Relaxed crystal structures

AgCuIn2Te4 (I-42m), relaxed in r2SCAN+rVV10:
{"group": "I-42m", "cell": {"a": 6.332, "c": 12.582}, "sites": [["Ag", "2a", 0, 0, 0], ["Cu", "2b", 0, 0, 0.5], ["In", "4d", 0, 0.5, 0.25], ["Te", "8i", 0.2365, 0.2365, 0.6145]]}
